Relaxed surfaces of CdSc2SeS3 (R-3m)

Miller indices refer to the conventional cell with roughly a = 7.7 Å, c = 18.9 Å. A slab's termination, or an adsorbate's site, needn't be the most stable one. Unless it was free, the lattice is the bulk crystal's, which may come from another functional.

A (01-12) slab (8 Cd, 24 S, 16 Sc and 8 Se atoms), relaxed in r2SCAN+rVV10 with the first 26 atoms held:
56
Lattice="7.6763 0 0 0 15.3441 0 0 0 25.7529" pbc="T T F"
S 4.039 3.836 11.285
S 4.039 11.508 11.285
Se 3.902 0 11.444
Sc 5.768 1.918 11.407
Se 7.634 3.836 11.369
Sc 5.768 5.754 11.407
Se 3.902 7.672 11.444
Sc 5.768 9.59 11.407
Se 7.634 11.508 11.369
Sc 5.768 13.426 11.407
S 7.497 0 11.528
S 7.497 7.672 11.528
Cd 2.091 3.836 12.876
Cd 2.091 11.508 12.876
S 5.761 1.737 13.986
S 5.761 5.935 13.986
S 5.761 9.409 13.986
S 5.761 13.607 13.986
Sc 0.013 0 14.12
Sc 3.851 0 14.12
Sc 0.013 7.672 14.12
Sc 3.851 7.672 14.12
S 1.941 1.737 14.254
S 1.941 5.935 14.254
S 1.941 9.409 14.254
S 1.941 13.607 14.254
S 1.921 5.612 8.375
S 1.921 9.732 8.375
Cd 5.563 0 8.468
S 1.929 2.197 8.488
S 1.929 13.147 8.488
S 5.751 2.298 8.697
S 5.751 13.046 8.697
Sc 0.132 3.982 8.808
S 5.777 5.508 8.837
S 5.777 9.836 8.837
Sc 0.132 11.362 8.808
Sc 3.736 3.998 8.856
Sc 3.736 11.346 8.856
Cd 1.756 0 9.709
Cd 1.751 7.672 9.833
Cd 5.724 3.979 15.587
Cd 5.724 11.365 15.587
Sc 1.897 2.258 16.674
Sc 1.902 5.862 16.699
S 0.167 7.672 16.664
Sc 1.902 9.482 16.699
Sc 1.897 13.086 16.674
S 0.43 0 16.753
Se 3.789 7.672 16.853
S 3.606 3.911 16.959
S 3.606 11.434 16.959
Se 3.439 0 17.085
Cd 5.835 0 17.132
Se 0.049 3.896 17.273
Se 0.049 11.449 17.273

A (02-21) slab (16 Cd, 48 S, 32 Sc and 16 Se atoms), relaxed in r2SCAN+rVV10:
112
Lattice="13.2982 0 0 4.4262 14.6919 0 0 0 27.9858" pbc="T T F"
S 8.572 3.523 7.835
S 9.588 7.062 7.823
Se 1.997 3.391 7.882
Se 4.164 10.773 7.947
Sc 12.893 12.145 7.983
S 10.928 10.921 8.198
S 11.929 14.252 8.198
S 3.283 6.991 8.5
S 5.505 14.396 8.52
Sc 8.139 5.566 8.979
Cd 4.086 2.865 9.198
Cd 6.269 10.05 9.19
Cd 8.654 1.682 9.35
Sc 13.475 2.005 9.266
Sc 14.571 5.576 9.256
Cd 10.731 8.506 9.342
Sc 15.751 9.172 9.263
Sc 10.003 13.015 9.267
Sc 16.899 13.033 9.274
S 14.643 11.61 9.614
S 12.48 4.257 9.652
Se 11.176 0.623 9.788
Se 13.407 7.992 9.781
S 4.47 0.502 10.011
S 5.748 4.483 10
S 6.717 7.778 9.999
S 7.866 11.823 10.004
Sc 4.544 6.617 10.665
Sc 6.694 14.039 10.705
S 1.06 1.504 11.533
Se 8.89 5.334 11.538
S 2.291 5.509 11.516
S 3.286 8.817 11.529
S 4.488 12.87 11.544
Se 11.042 12.703 11.607
S 7.681 1.665 11.739
S 9.91 9.061 11.728
Cd 11.389 4.58 11.832
Cd 13.548 11.943 11.905
Sc 12.133 0.385 12.342
Sc 6.719 3.987 12.325
Sc 7.825 7.654 12.313
Sc 14.353 7.658 12.334
Sc 5.574 0.373 12.391
Sc 8.873 11.306 12.378
Cd 4.277 10.716 12.846
Cd 2.041 3.407 12.862
S 5.741 6.284 12.958
S 7.921 13.638 12.969
Se 4.526 2.668 13.205
S 13.315 9.825 13.249
Se 6.74 9.965 13.201
S 11.081 2.495 13.278
S 12.294 6.49 13.267
S 14.513 13.837 13.261
Sc 8.869 1.359 14.002
Sc 11.079 8.657 13.984
S 6.632 0.191 14.737
S 7.653 3.526 14.719
S 8.866 7.521 14.708
S 9.86 10.87 14.725
Se 13.207 0.051 14.785
Se 15.421 7.348 14.781
S 14.206 3.732 15.027
S 16.453 11.07 15.017
Cd 4.608 6.609 15.124
Cd 6.798 13.991 15.14
Sc 7.814 9.63 15.644
Sc 14.374 9.643 15.595
Sc 15.5 13.402 15.608
Sc 5.594 2.358 15.652
Sc 12.122 2.362 15.673
Sc 13.228 6.029 15.66
Cd 10.825 12.765 16.08
Cd 8.558 5.435 16.154
S 12.266 8.351 16.247
S 10.038 0.955 16.258
Se 11.057 4.682 16.448
S 6.587 11.838 16.442
Se 13.332 12.005 16.379
S 3.363 1.198 16.457
S 4.358 4.507 16.47
S 5.589 8.512 16.453
Sc 2.105 3.399 17.321
Sc 4.382 10.669 17.281
S 13.231 2.237 17.987
S 14.199 5.533 17.986
S 15.478 9.514 17.975
S 16.508 12.885 17.982
Se 6.54 2.024 18.205
Se 8.771 9.393 18.198
S 7.467 5.758 18.334
S 9.73 13.097 18.372
Cd 9.216 1.51 18.644
Cd 11.293 8.334 18.636
Sc 4.196 0.844 18.723
Sc 5.376 4.44 18.73
Sc 6.472 8.011 18.72
Sc 7.474 11.675 18.712
Sc 14.371 11.692 18.719
Cd 2.563 7.151 18.788
Cd 4.806 14.658 18.796
Sc 11.808 4.45 19.007
S 3.366 3.025 19.486
S 5.57 10.312 19.466
S 12.444 10.456 19.788
S 13.445 13.787 19.787
Sc 11.48 12.562 20.003
Se 6.911 13.935 20.039
Se 4.652 6.625 20.103
S 10.359 2.954 20.163
S 11.376 6.492 20.151

A (01-12) slab (4 Cd, 12 S, 8 Sc and 4 Se atoms), relaxed in r2SCAN+rVV10 with the first 14 atoms held:
28
Lattice="7.6721 0 0 0 7.6763 0 0 0 24.4049" pbc="T T F"
Cd 0 1.768 9.937
S 3.836 4.039 11.285
Se 0 3.902 11.444
Sc 1.918 5.768 11.407
Sc 5.754 5.768 11.407
Se 3.836 7.634 11.369
S 0 7.497 11.528
Cd 3.836 2.091 12.876
S 1.737 5.761 13.986
S 5.935 5.761 13.986
Sc 0 0.013 14.12
Sc 0 3.851 14.12
S 1.737 1.941 14.254
S 5.935 1.941 14.254
S 2.095 1.969 8.445
S 5.578 1.969 8.445
S 2.25 5.771 8.638
S 5.422 5.771 8.638
Sc 3.836 0.224 8.836
Cd 0 4.963 8.787
Sc 3.836 3.726 8.881
Cd 3.836 5.708 15.757
S 0 0.183 16.599
Sc 1.902 1.903 16.711
Sc 5.77 1.903 16.711
Se 0 3.801 16.751
S 3.836 3.513 16.896
Se 3.836 0.143 17.225

A (01-15) slab (8 Cd, 24 S, 16 Sc and 8 Se atoms), relaxed in r2SCAN+rVV10 with the first 22 atoms held:
56
Lattice="7.6721 0 0 3.836 12.7252 0 0 0 27.9937" pbc="T T F"
Sc 1.918 4.052 11.667
Sc 5.754 4.052 11.667
Sc 3.836 10.415 11.667
Cd 7.672 8.005 11.906
Se 3.836 5.756 12.429
S 7.672 5.565 12.515
S 5.573 12.102 12.611
S 9.771 12.102 12.611
Sc 7.672 1.161 13.304
S 1.737 2.946 13.997
S 5.935 2.946 13.997
S 3.836 9.484 14.093
Se 7.672 9.292 14.179
Cd 3.836 7.043 14.702
Sc 7.672 4.633 14.941
Sc 5.754 10.996 14.941
Sc 9.59 10.996 14.941
Cd 3.836 2.223 15.179
Se 3.836 12.699 15.702
S 7.672 12.508 15.788
S 5.935 6.32 15.884
S 9.409 6.32 15.884
S 5.268 2.11 7.164
S 7.667 8.493 7.427
Se 3.863 8.203 7.592
Cd 7.79 6.324 8.48
Sc 9.589 9.724 8.548
Sc 5.777 9.783 8.541
Sc 4.09 3.492 8.625
Cd 6.436 0.881 8.902
Se 7.721 11.623 8.863
S 2.144 5.086 9.203
S 3.804 11.386 9.21
S 5.691 5.243 9.335
Sc 3.847 6.943 9.949
S 5.571 8.709 10.748
Se 7.669 2.327 10.821
S 9.783 8.66 10.761
S 3.865 2.47 10.853
Cd 7.65 12.566 11.29
Sc 7.732 8.055 16.701
S 5.928 9.855 17.242
S 7.574 3.662 17.337
S 9.43 9.925 17.308
Se 3.84 3.54 17.42
Cd 7.395 1.226 18.118
Sc 5.757 5.357 18.125
Cd 3.841 8.742 18.062
Sc 7.617 11.67 18.121
Sc 1.859 5.133 18.45
S 1.841 0.168 19.066
Se 7.617 6.927 19.053
S 3.847 6.608 19.168
S 5.301 0.501 19.319
Sc 3.302 2.056 19.49
S 2.006 3.774 20.451

A (0001) slab (8 Cd, 24 S, 16 Sc and 8 Se atoms), relaxed in r2SCAN+rVV10:
56
Lattice="7.6721 0 0 0 13.2884 0 0 0 27.4388" pbc="T T F"
Sc 0 13.194 8.027
Se 0 4.377 8.933
S 3.836 4.729 8.896
S 2.178 7.689 8.974
S 5.494 7.689 8.974
S 1.794 0.965 9.105
S 5.878 0.965 9.105
Se 3.836 11.144 9.07
S 0 11.169 9.181
Cd 3.836 2.408 9.277
Cd 0 8.553 9.309
Sc 1.921 5.582 10.346
Sc 5.751 5.582 10.346
Sc 3.836 8.843 10.465
Sc 0 2.383 10.599
Sc 2.021 12.07 10.715
Sc 5.651 12.07 10.715
Se 0 0.038 12.008
S 1.781 3.46 12.004
S 5.891 3.46 12.004
S 0 6.469 11.96
Se 3.836 6.611 11.955
S 2.098 10.014 12.141
S 5.574 10.014 12.141
S 3.836 13.093 12.167
Cd 3.836 2.266 12.875
Cd 0 8.797 12.927
Sc 0 4.524 13.616
Sc 3.836 10.979 13.823
Cd 3.836 6.706 14.512
Cd 0 13.237 14.564
S 0 2.41 15.272
S 1.738 5.489 15.297
S 5.934 5.489 15.297
Se 3.836 2.177 15.431
S 2.055 12.043 15.435
S 5.617 12.043 15.435
Se 0 8.892 15.484
S 3.836 9.035 15.478
Sc 1.815 3.433 16.723
Sc 5.857 3.433 16.723
Sc 3.836 13.12 16.84
Sc 0 6.66 16.974
Sc 1.915 9.921 17.093
Sc 5.757 9.921 17.093
Cd 3.836 6.95 18.13
Cd 0 13.095 18.162
S 2.042 1.25 18.333
S 5.63 1.25 18.333
S 3.836 4.335 18.258
Se 0 4.359 18.369
S 1.658 7.814 18.465
S 6.014 7.814 18.465
S 0 10.774 18.543
Se 3.836 11.126 18.505
Sc 3.836 2.309 19.412
